Relaxed structures: Pnma YAlO3(110) on R-3 MgTiO3(0001)

1 cell of YAlO3(110) on 2 of MgTiO3(0001), with [001] along [1-210]; the film is strained by −2.4% and −3.7% in the plane and +1.6% along its normal. The learned potential PET-MAD placed the film on the substrate, for up to three pairs of terminations. DFT then relaxed up to 6 Å on each side of the interface, with the rest of the substrate held and the rest of the film rigid, and the same atoms of each slab alone.

The interface (18 Al, 16 Mg, 102 O, 16 Ti and 18 Y atoms), relaxed in r2SCAN+rVV10:
170
Lattice="5.0446 0 0 0 8.7375 0 0 0 51.84" pbc="T T F"
Mg 2.519 4.367 6.731
Mg 5.042 8.736 6.731
O 1.862 0.048 7.061
O 4.069 1.589 7.06
O 1.63 2.729 7.063
O 4.384 4.417 7.061
O 1.547 5.957 7.06
O 4.152 7.098 7.063
Ti 5.041 2.912 7.885
Ti 2.519 7.28 7.885
Ti 2.519 1.456 8.394
Ti 5.042 5.825 8.394
O 0.848 1.59 9.259
O 3.476 2.838 9.258
O 0.72 4.308 9.258
O 3.37 5.959 9.259
O 0.954 7.207 9.258
O 3.242 8.677 9.258
Mg 0 0.001 10.21
Mg 2.522 4.369 10.21
Mg 0 2.913 10.751
Mg 2.522 7.282 10.751
O 1.538 0.084 11.675
O 4.203 1.29 11.675
O 1.826 2.995 11.675
O 4.061 4.453 11.675
O 1.681 5.659 11.675
O 4.348 7.363 11.675
Ti 2.522 1.456 12.477
Ti 0 5.825 12.477
Ti 0 0 13.091
Ti 2.522 4.369 13.091
O 3.364 0.166 13.893
O 0.984 1.372 13.893
O 3.219 2.83 13.893
O 0.842 4.535 13.893
O 3.506 5.741 13.893
O 0.697 7.199 13.893
Mg 0 2.913 14.789
Mg 2.522 7.281 14.789
Mg 2.522 1.456 15.38
Mg 0 5.825 15.38
O 4.348 1.538 16.276
O 1.538 2.996 16.276
O 4.203 4.203 16.276
O 1.826 5.907 16.276
O 4.061 7.365 16.276
O 1.681 8.572 16.276
Ti 0 0 17.079
Ti 2.522 4.369 17.079
Ti 0 2.913 17.692
Ti 2.522 7.281 17.692
O 0.697 1.374 18.495
O 3.364 3.078 18.495
O 0.984 4.285 18.495
O 3.219 5.743 18.495
O 0.842 7.447 18.495
O 3.506 8.654 18.495
Mg 2.523 1.453 19.397
Mg 0.001 5.829 19.39
Mg 2.525 4.372 19.978
Mg 0.004 8.724 19.997
O 1.824 0.064 20.948
O 4.053 1.536 20.884
O 1.666 2.758 20.873
O 4.366 4.427 20.857
O 1.55 5.917 20.883
O 4.189 7.126 20.907
Ti 0.009 2.897 21.676
Ti 2.522 7.221 21.797
Ti 2.514 1.396 22.285
Ti 5.024 5.795 22.268
O 3.365 5.947 23.004
O 0.807 1.597 23.061
O 3.453 2.837 23.082
O 0.638 4.261 23.149
O 0.972 7.081 23.127
O 3.261 0.012 23.195
Mg 0.119 8.633 23.825
Mg 2.476 4.403 23.869
Y 4.76 2.756 24.91
O 1.812 2.95 25.418
O 3.77 4.779 25.39
O 0.474 0.652 25.619
Al 1.979 1.374 26.452
Al 4.528 5.713 26.618
O 3.632 2.214 27.003
Y 2.254 4.096 27.268
O 0.587 6.853 27.319
O 2.523 8.634 27.306
Y 4.653 0.117 27.65
O 0.075 4.356 27.612
O 3.16 6.081 27.625
O 1.089 2.009 27.908
Al 2.067 7.254 28.453
Al 4.644 2.856 28.587
O 3.139 3.706 29.277
Y 4.546 5.67 29.507
O 4.204 1.372 29.564
O 1 8.319 29.595
O 1.668 5.854 29.739
O 3.517 7.641 29.671
Y 2.033 1.546 29.915
O 0.596 3.477 30.068
Al 2.077 4.349 30.742
Al 4.596 8.723 30.73
O 3.576 5.219 31.456
Y 2.142 7.122 31.606
O 3.123 0.364 31.844
O 0.602 1.098 31.843
O 2.487 2.855 31.755
O 5.009 7.345 31.934
Y 4.664 3.077 32.081
O 1.054 4.981 32.231
Al 2.078 1.478 32.937
Al 4.601 5.848 32.938
O 3.103 6.713 33.642
Y 4.537 8.619 33.793
O 4.192 4.351 33.94
O 3.555 1.859 34.032
O 1.033 2.593 34.028
O 1.671 0.101 34.12
Y 2.015 4.572 34.267
O 0.581 6.476 34.418
Al 4.601 2.974 35.123
Al 2.079 7.342 35.124
O 3.576 8.209 35.83
Y 2.142 1.375 35.98
O 2.487 5.846 36.128
O 3.123 3.354 36.217
O 0.602 4.088 36.216
O 5.009 1.598 36.308
Y 4.664 6.067 36.454
O 1.054 7.972 36.605
Al 4.601 0.101 37.311
Al 2.078 4.468 37.31
O 3.103 0.966 38.016
Y 4.537 2.872 38.167
O 4.192 7.342 38.314
O 3.555 4.85 38.405
O 1.033 5.584 38.401
O 1.671 3.091 38.494
Y 2.015 7.563 38.641
O 0.581 0.729 38.792
Al 2.08 1.593 39.502
Al 4.6 5.973 39.519
O 3.579 2.46 40.166
Y 2.131 4.397 40.322
O 2.482 0.099 40.517
O 3.129 6.358 40.613
O 0.623 7.074 40.597
O 5.009 4.584 40.663
Y 4.657 0.289 40.774
O 1.041 2.231 40.965
Al 4.58 3.093 41.618
Al 2.082 7.445 41.795
O 3.076 3.921 42.304
O 4.126 1.611 42.645
Y 4.547 5.833 42.589
O 3.603 7.833 42.802
O 1.035 8.634 42.765
O 1.642 6.05 42.915
Y 1.966 1.869 42.977
O 0.55 3.7 43.157
Al 4.607 0.203 43.684
Al 2.228 4.612 43.78
O 3.758 5.218 44.554
O 2.263 3.114 44.858
O 4.777 1.042 45.148
Y 4.537 3.174 45.051

The strained slab of Pnma YAlO3(110) alone (18 Al, 54 O and 18 Y atoms), relaxed in r2SCAN+rVV10:
90
Lattice="5.0446 0 0 0 8.7375 0 0 0 33.6" pbc="T T F"
O 4.403 4.883 6.788
Y 4.681 2.766 6.867
O 1.905 2.84 7.066
O 0.422 0.739 7.373
Al 1.947 1.342 8.144
Al 4.61 5.739 8.233
O 3.621 2.241 8.764
Y 2.208 4.08 8.942
O 2.529 8.634 9
O 0.579 6.842 9.107
O 3.149 6.055 9.163
Y 4.668 0.113 9.331
O 0.047 4.328 9.271
O 1.097 2.031 9.613
Al 2.091 7.237 10.122
Al 4.638 2.854 10.306
O 3.135 3.717 10.953
Y 4.563 5.662 11.148
O 4.214 1.367 11.263
O 3.544 7.619 11.325
O 1.035 8.32 11.3
O 1.696 5.844 11.398
Y 2.043 1.544 11.603
O 0.599 3.492 11.753
Al 2.094 4.353 12.423
Al 4.617 8.713 12.408
O 3.593 5.218 13.133
Y 2.159 7.121 13.284
O 2.504 2.854 13.432
O 3.14 0.363 13.521
O 0.619 1.097 13.52
O 5.026 7.344 13.612
Y 4.681 3.076 13.758
O 1.071 4.98 13.909
Al 2.095 1.477 14.614
Al 4.618 5.847 14.615
O 3.12 6.712 15.32
Y 4.554 8.618 15.471
O 4.209 4.35 15.618
O 3.572 1.859 15.709
O 1.049 2.592 15.705
O 1.687 0.1 15.798
Y 2.032 4.571 15.944
O 0.598 6.476 16.096
Al 4.618 2.973 16.801
Al 2.095 7.341 16.802
O 3.593 8.208 17.507
Y 2.159 1.374 17.657
O 2.504 5.845 17.805
O 3.14 3.353 17.895
O 0.619 4.088 17.893
O 5.026 1.597 17.985
Y 4.681 6.066 18.132
O 1.071 7.971 18.282
Al 4.618 0.1 18.988
Al 2.095 4.467 18.988
O 3.12 0.965 19.693
Y 4.554 2.871 19.844
O 4.209 7.341 19.991
O 3.572 4.849 20.083
O 1.049 5.583 20.078
O 1.687 3.091 20.171
Y 2.032 7.562 20.318
O 0.598 0.728 20.469
Al 2.097 1.592 21.18
Al 4.617 5.972 21.196
O 3.596 2.459 21.843
Y 2.147 4.397 21.999
O 2.499 0.098 22.195
O 5.026 4.583 22.34
O 3.146 6.357 22.291
O 0.639 7.073 22.274
Y 4.674 0.288 22.452
O 1.057 2.23 22.643
Al 4.597 3.092 23.295
Al 2.098 7.444 23.473
O 3.092 3.92 23.982
O 4.143 1.611 24.323
Y 4.563 5.832 24.266
O 1.052 8.634 24.442
O 3.62 7.832 24.479
O 1.659 6.049 24.592
Y 1.983 1.868 24.654
O 0.567 3.699 24.835
Al 4.624 0.202 25.362
Al 2.244 4.611 25.458
O 3.775 5.217 26.231
O 2.28 3.113 26.535
Y 4.554 3.174 26.728
O 4.793 1.041 26.825

The interface (18 Al, 16 Mg, 102 O, 16 Ti and 18 Y atoms), relaxed in r2SCAN+rVV10:
170
Lattice="5.0446 0 0 0 8.7375 0 0 0 51.2" pbc="T T F"
Mg 2.519 4.367 6.564
Mg 5.042 8.736 6.564
O 1.862 0.048 6.893
O 4.069 1.589 6.892
O 1.63 2.729 6.895
O 4.384 4.417 6.893
O 1.547 5.957 6.892
O 4.152 7.098 6.895
Ti 5.041 2.912 7.717
Ti 2.519 7.28 7.717
Ti 2.519 1.456 8.226
Ti 5.042 5.825 8.226
O 0.848 1.59 9.091
O 3.476 2.838 9.09
O 0.72 4.308 9.09
O 3.37 5.959 9.091
O 0.954 7.207 9.09
O 3.242 8.677 9.09
Mg 0 0.001 10.042
Mg 2.522 4.369 10.042
Mg 0 2.913 10.583
Mg 2.522 7.282 10.583
O 1.538 0.084 11.507
O 4.203 1.29 11.507
O 1.826 2.995 11.507
O 4.061 4.453 11.507
O 1.681 5.659 11.507
O 4.348 7.363 11.507
Ti 2.522 1.456 12.309
Ti 0 5.825 12.309
Ti 0 0 12.923
Ti 2.522 4.369 12.923
O 3.364 0.166 13.725
O 0.984 1.372 13.725
O 3.219 2.83 13.725
O 0.842 4.535 13.725
O 3.506 5.741 13.725
O 0.697 7.199 13.725
Mg 0 2.913 14.621
Mg 2.522 7.281 14.621
Mg 2.522 1.456 15.213
Mg 0 5.825 15.213
O 4.348 1.538 16.108
O 1.538 2.996 16.108
O 4.203 4.203 16.108
O 1.826 5.907 16.108
O 4.061 7.365 16.108
O 1.681 8.572 16.108
Ti 0 0 16.911
Ti 2.522 4.369 16.911
Ti 0 2.913 17.524
Ti 2.522 7.281 17.524
O 0.697 1.374 18.327
O 3.364 3.078 18.327
O 0.984 4.285 18.327
O 3.219 5.743 18.327
O 0.842 7.447 18.327
O 3.506 8.654 18.327
Mg 2.524 1.46 19.239
Mg 5.042 5.819 19.218
Mg 5.042 0.014 19.825
Mg 2.531 4.353 19.806
O 1.847 0.042 20.718
O 4.042 1.546 20.735
O 1.662 2.756 20.715
O 4.335 4.462 20.724
O 1.567 5.908 20.708
O 4.213 7.13 20.741
Ti 2.51 7.273 21.525
Ti 0.021 2.892 21.599
Ti 2.553 1.451 22.147
Ti 5.027 5.812 22.082
O 0.854 1.579 22.819
O 0.621 4.305 22.858
O 1.059 7.161 22.918
O 3.426 2.811 22.968
O 3.39 5.969 22.984
O 3.277 8.672 23.06
Mg 2.399 4.344 23.529
Mg 0.143 0.008 23.749
Y 2.58 7.226 24.799
O 4.766 7.213 25.234
O 1.439 0.46 25.281
O 1.782 5.159 25.252
Al 0.255 5.778 26.203
Al 2.549 1.228 26.36
O 3.904 2.277 26.6
Y 2.603 4.129 27.11
O 3.068 8.505 27.15
O 0.416 4.256 27.276
O 3.734 5.981 27.265
Y 0.182 8.644 27.277
O 1.196 6.726 27.359
O 1.478 1.911 27.57
Al 5.043 2.747 28.237
Al 2.665 7.132 28.313
O 3.613 3.583 29.037
O 4.673 1.226 29.2
Y 0.031 5.521 29.19
O 4.088 7.487 29.429
O 1.58 8.245 29.415
O 2.223 5.717 29.479
Y 2.512 1.482 29.66
O 1.089 3.379 29.765
Al 2.596 4.253 30.505
Al 0.073 8.623 30.455
O 4.092 5.13 31.198
Y 2.658 7.033 31.348
O 3.003 2.767 31.496
O 3.639 0.275 31.586
O 1.118 1.01 31.584
O 0.481 7.257 31.676
Y 0.135 2.988 31.823
O 1.57 4.893 31.973
Al 2.594 1.389 32.678
Al 0.073 5.759 32.679
O 3.619 6.625 33.384
Y 0.009 8.53 33.535
O 4.708 4.263 33.682
O 4.071 1.771 33.774
O 1.549 2.505 33.769
O 2.187 0.013 33.862
Y 2.531 4.484 34.009
O 1.097 6.388 34.16
Al 0.073 2.886 34.865
Al 2.595 7.253 34.866
O 4.092 8.12 35.571
Y 2.658 1.286 35.722
O 3.003 5.757 35.87
O 0.481 1.51 36.05
O 3.639 3.266 35.959
O 1.118 4 35.958
Y 0.135 5.979 36.196
O 1.57 7.883 36.346
Al 0.073 0.012 37.053
Al 2.594 4.38 37.052
O 3.619 0.877 37.758
Y 0.009 2.783 37.909
O 4.071 4.761 38.147
O 1.549 5.495 38.143
O 4.708 7.253 38.056
O 2.187 3.003 38.236
Y 2.531 7.474 38.382
O 1.097 0.641 38.534
Al 2.6 1.516 39.239
Al 0.07 5.892 39.286
O 4.117 2.405 39.945
Y 2.668 4.28 40.063
O 3.005 0.034 40.228
O 3.604 6.251 40.326
O 1.109 7.047 40.269
Y 0.132 0.257 40.542
O 0.507 4.557 40.547
O 1.598 2.181 40.714
Al 2.537 7.386 41.376
Al 0.126 3.019 41.472
O 3.652 3.857 42.17
O 4.752 1.508 42.408
O 4 7.723 42.439
Y 4.955 5.785 42.533
O 1.51 8.548 42.488
O 2.053 6.039 42.557
Y 2.578 1.701 42.755
O 1.182 3.541 43.113
Al 2.55 4.564 43.367
Al 4.946 0.057 43.548
O 3.454 0.629 44.462
O 3.572 5.362 44.481
Y 2.591 7.381 44.484
O 0.479 7.533 44.653

The strained slab of Pnma YAlO3(110) alone (18 Al, 54 O and 18 Y atoms), relaxed in r2SCAN+rVV10:
90
Lattice="5.0446 0 0 0 8.7375 0 0 0 33.6" pbc="T T F"
O 4.71 6.978 7.018
O 1.617 0.405 7.192
O 1.736 5.147 7.21
Y 2.595 7.127 7.154
Al 0.248 5.717 8.117
Al 2.635 1.203 8.302
O 4.001 2.222 8.553
Y 2.613 4.068 8.913
O 3.135 8.471 9.113
Y 0.233 8.722 9.13
O 0.432 4.26 9.248
O 3.684 5.96 9.177
O 1.192 6.782 9.227
O 1.536 1.92 9.489
Al 0.017 2.751 10.19
Al 2.653 7.121 10.284
O 3.593 3.586 10.949
O 4.688 1.216 11.119
Y 0.013 5.513 11.123
O 1.58 8.253 11.335
O 2.191 5.729 11.427
O 4.078 7.465 11.392
Y 2.525 1.487 11.603
O 1.077 3.369 11.713
Al 2.59 4.253 12.43
Al 0.075 8.616 12.383
O 4.093 5.13 13.134
Y 2.659 7.033 13.284
O 3.004 2.766 13.432
O 3.64 0.275 13.521
O 1.119 1.009 13.52
O 0.481 7.256 13.612
Y 0.136 2.988 13.759
O 1.571 4.892 13.909
Al 2.594 1.389 14.614
Al 0.073 5.759 14.615
O 3.62 6.624 15.32
Y 0.009 8.53 15.471
O 4.709 4.262 15.618
O 4.072 1.77 15.709
O 1.549 2.504 15.705
O 2.187 0.012 15.798
Y 2.532 4.483 15.945
O 1.098 6.387 16.096
Al 0.073 2.885 16.801
Al 2.595 7.253 16.802
O 4.093 8.12 17.507
Y 2.659 1.286 17.658
O 3.004 5.757 17.806
O 3.64 3.265 17.895
O 1.119 3.999 17.894
O 0.481 1.509 17.985
Y 0.136 5.978 18.132
O 1.571 7.883 18.282
Al 0.073 0.011 18.989
Al 2.594 4.379 18.988
O 3.62 0.877 19.694
Y 0.009 2.783 19.845
O 4.709 7.253 19.991
O 4.072 4.761 20.083
O 1.549 5.495 20.079
O 2.187 3.002 20.172
Y 2.532 7.473 20.318
O 1.098 0.64 20.469
Al 2.601 1.516 21.175
Al 0.07 5.891 21.222
O 4.117 2.405 21.881
Y 2.668 4.28 21.999
O 3.005 0.034 22.163
O 1.11 7.046 22.205
O 3.604 6.25 22.261
Y 0.133 0.256 22.477
O 0.507 4.557 22.483
O 1.598 2.181 22.649
Al 2.537 7.386 23.312
Al 0.126 3.019 23.408
O 3.652 3.856 24.106
O 4.752 1.507 24.343
O 4.001 7.723 24.375
O 1.511 8.548 24.424
Y 4.955 5.785 24.469
O 2.053 6.038 24.493
Y 2.578 1.7 24.691
O 1.183 3.54 25.049
Al 2.551 4.564 25.302
Al 4.946 0.056 25.484
O 3.455 0.629 26.398
O 3.573 5.362 26.416
Y 2.592 7.381 26.42
O 0.48 7.533 26.589
